Relaxed surfaces of CaMgSn2N4 (R-3m)

Miller indices refer to the conventional cell with roughly a = 3.3 Å, c = 31.0 Å. A slab's termination, or an adsorbate's site, needn't be the most stable one. Unless it was free, the lattice is the bulk crystal's, which may come from another functional.

A (01-18) slab (5 Ca, 5 Mg, 20 N and 10 Sn atoms), relaxed in r2SCAN+rVV10:
40
Lattice="3.2294 0 0 0 13.0126 0 0 0 24.4516" pbc="T T F"
N 0 3.153 7.446
Ca 1.615 5.038 7.393
N 0 0.119 7.695
Sn 1.615 1.693 7.654
N 0 6.883 7.689
Sn 1.615 8.414 7.796
N 0 9.869 7.751
Mg 1.615 11.448 7.755
N 1.615 1.598 9.837
Sn 0 0.063 9.909
Ca 0 3.43 9.882
N 1.615 5.222 9.966
Sn 0 6.721 9.954
N 1.615 8.261 9.977
Mg 0 9.9 9.993
N 1.615 11.529 9.979
N 0 12.984 12.131
Ca 1.615 1.792 12.226
Sn 1.615 5.128 12.249
N 0 6.655 12.193
Mg 1.615 8.298 12.226
Sn 1.615 11.468 12.203
N 0 3.613 12.321
N 0 9.941 12.258
Sn 0 3.521 14.543
N 1.615 5.067 14.473
Mg 0 6.697 14.459
N 1.615 8.335 14.475
Sn 0 9.875 14.497
N 1.615 11.375 14.486
Ca 0 0.154 14.569
N 1.615 1.986 14.614
Mg 1.615 5.148 16.696
N 0 6.727 16.7
Sn 1.615 8.182 16.656
Sn 1.615 1.891 16.798
N 0 3.465 16.756
N 0 9.714 16.763
N 0 0.43 17.006
Ca 1.615 11.559 17.058

A (0 1 -1 11) slab (12 Ca, 12 Mg, 48 N and 24 Sn atoms), relaxed in r2SCAN+rVV10:
96
Lattice="6.4589 0 0 1.6147 14.7941 0 0 0 27.1151" pbc="T T F"
Mg 6.457 12.001 7.629
N 1.543 13.31 7.782
N 4.914 13.311 7.782
Sn 3.229 14.707 7.97
Sn 4.843 0.063 8.06
N 3.205 1.473 8.062
N 6.482 1.472 8.06
Ca 1.615 3.266 8.274
Ca 4.844 3.286 8.287
N 3.23 5.037 8.867
N 6.458 5.032 8.87
Sn 1.614 6.513 9.208
Sn 4.845 6.516 9.21
N 3.229 7.958 9.39
N 6.46 7.959 9.375
Mg 1.642 9.491 9.648
Mg 4.815 9.493 9.647
N 6.458 11.149 9.607
N 3.232 11.135 9.859
Sn 1.65 12.713 9.917
Sn 4.809 12.715 9.918
N 3.229 14.248 10.124
N 6.458 14.269 10.177
Ca 3.22 1.271 10.487
Ca 6.468 1.272 10.484
N 1.615 3.032 10.868
N 4.843 3.026 10.86
Sn 3.229 4.506 11.078
Sn 6.459 4.507 11.078
N 1.615 6.028 11.338
N 4.843 6.026 11.339
Mg 3.228 7.624 11.611
Mg 6.46 7.637 11.607
N 1.598 9.249 11.836
N 4.862 9.249 11.832
Sn 3.23 10.785 11.996
Sn 6.459 10.782 12.003
N 1.593 12.289 12.12
N 4.865 12.293 12.13
Ca 3.227 14.074 12.521
Ca 6.461 14.085 12.522
N 3.224 1.064 12.937
N 6.464 1.063 12.929
Sn 1.612 2.578 13.092
Sn 4.846 2.574 13.087
N 3.231 4.089 13.283
N 6.457 4.096 13.273
Mg 1.611 5.714 13.557
Mg 4.848 5.711 13.558
N 3.228 7.336 13.833
N 6.461 7.329 13.842
Sn 4.847 8.848 14.023
Sn 1.613 8.852 14.028
N 3.235 10.362 14.178
N 6.454 10.362 14.186
Ca 1.612 12.135 14.593
Ca 4.847 12.145 14.594
N 3.209 13.927 14.986
N 6.48 13.931 14.995
Sn 3.229 0.64 15.119
Sn 6.459 0.643 15.112
N 1.597 2.177 15.283
N 4.86 2.176 15.279
Mg 3.231 3.802 15.504
Mg 6.457 3.788 15.508
N 1.616 5.399 15.776
N 4.844 5.398 15.777
Sn 3.23 6.919 16.037
Sn 6.459 6.918 16.037
N 4.844 8.394 16.247
N 1.616 8.399 16.255
Ca 3.239 10.155 16.629
Ca 6.45 10.154 16.631
N 1.615 11.95 16.938
N 4.845 11.972 16.991
Sn 3.265 13.504 17.197
Sn 6.424 13.506 17.198
N 3.227 0.29 17.256
N 6.46 0.276 17.508
Mg 1.644 1.933 17.468
Mg 4.817 1.935 17.467
N 3.23 3.468 17.725
N 6.458 3.466 17.74
Sn 1.614 4.91 17.905
Sn 4.845 4.913 17.907
N 3.229 6.388 18.248
N 6.459 6.393 18.245
Ca 1.615 8.14 18.828
Ca 4.844 8.159 18.841
N 3.254 9.953 19.053
N 6.436 9.953 19.055
Sn 1.615 11.362 19.055
Sn 4.845 11.512 19.145
N 3.159 12.909 19.333
N 6.531 12.91 19.333
Mg 1.616 14.219 19.486

A (01-15) slab (8 Ca, 8 Mg, 32 N and 16 Sn atoms), relaxed in r2SCAN+rVV10:
64
Lattice="6.4589 0 0 1.6147 11.6375 0 0 0 25.2705" pbc="T T F"
Ca 1.615 11.072 7.053
N 3.175 9.562 7.624
N 6.514 9.563 7.626
Sn 4.844 8.352 8.114
Sn 1.615 8.212 8.174
N 3.239 6.747 8.558
N 6.447 6.75 8.556
Mg 1.608 5.193 8.928
Mg 4.85 5.227 8.907
N 3.227 3.648 9.189
N 6.462 3.682 9.224
N 6.459 0.718 9.261
Sn 1.607 2.245 9.5
Sn 4.852 2.252 9.5
N 3.228 0.771 9.806
Ca 3.253 10.589 9.85
Ca 6.434 10.591 9.85
N 1.614 8.711 10.331
N 4.844 8.738 10.296
Sn 3.23 7.256 10.69
Sn 6.458 7.254 10.69
N 1.618 5.737 11.104
N 4.838 5.734 11.066
Mg 6.465 4.142 11.382
Mg 3.22 4.155 11.369
N 1.579 2.524 11.685
N 4.885 2.512 11.673
Sn 3.231 1.025 11.997
Sn 6.46 1.048 12.099
N 3.209 11.207 12.324
N 6.479 11.207 12.33
Ca 1.615 9.391 12.635
Ca 4.844 9.403 12.636
N 3.25 7.587 12.947
N 6.438 7.587 12.941
Sn 4.843 6.109 13.171
Sn 1.613 6.131 13.273
N 3.265 4.633 13.586
N 6.418 4.645 13.598
Mg 1.625 3.002 13.902
Mg 4.838 3.014 13.889
N 3.226 1.419 14.167
N 6.465 1.422 14.204
Sn 3.229 11.538 14.58
Sn 6.46 11.54 14.58
N 4.845 10.084 14.94
N 1.615 10.056 14.974
Ca 3.205 8.205 15.42
Ca 6.484 8.203 15.42
N 1.616 6.386 15.465
Sn 3.238 4.912 15.77
Sn 6.451 4.905 15.771
N 4.842 3.474 16.047
N 4.844 6.439 16.01
N 1.617 3.508 16.082
Mg 3.236 1.963 16.343
Mg 6.453 1.93 16.363
N 1.605 0.41 16.713
N 4.856 0.406 16.715
Sn 4.844 10.582 17.096
Sn 1.614 10.442 17.157
N 3.284 9.232 17.646
N 6.404 9.231 17.645
Ca 4.844 7.722 18.217
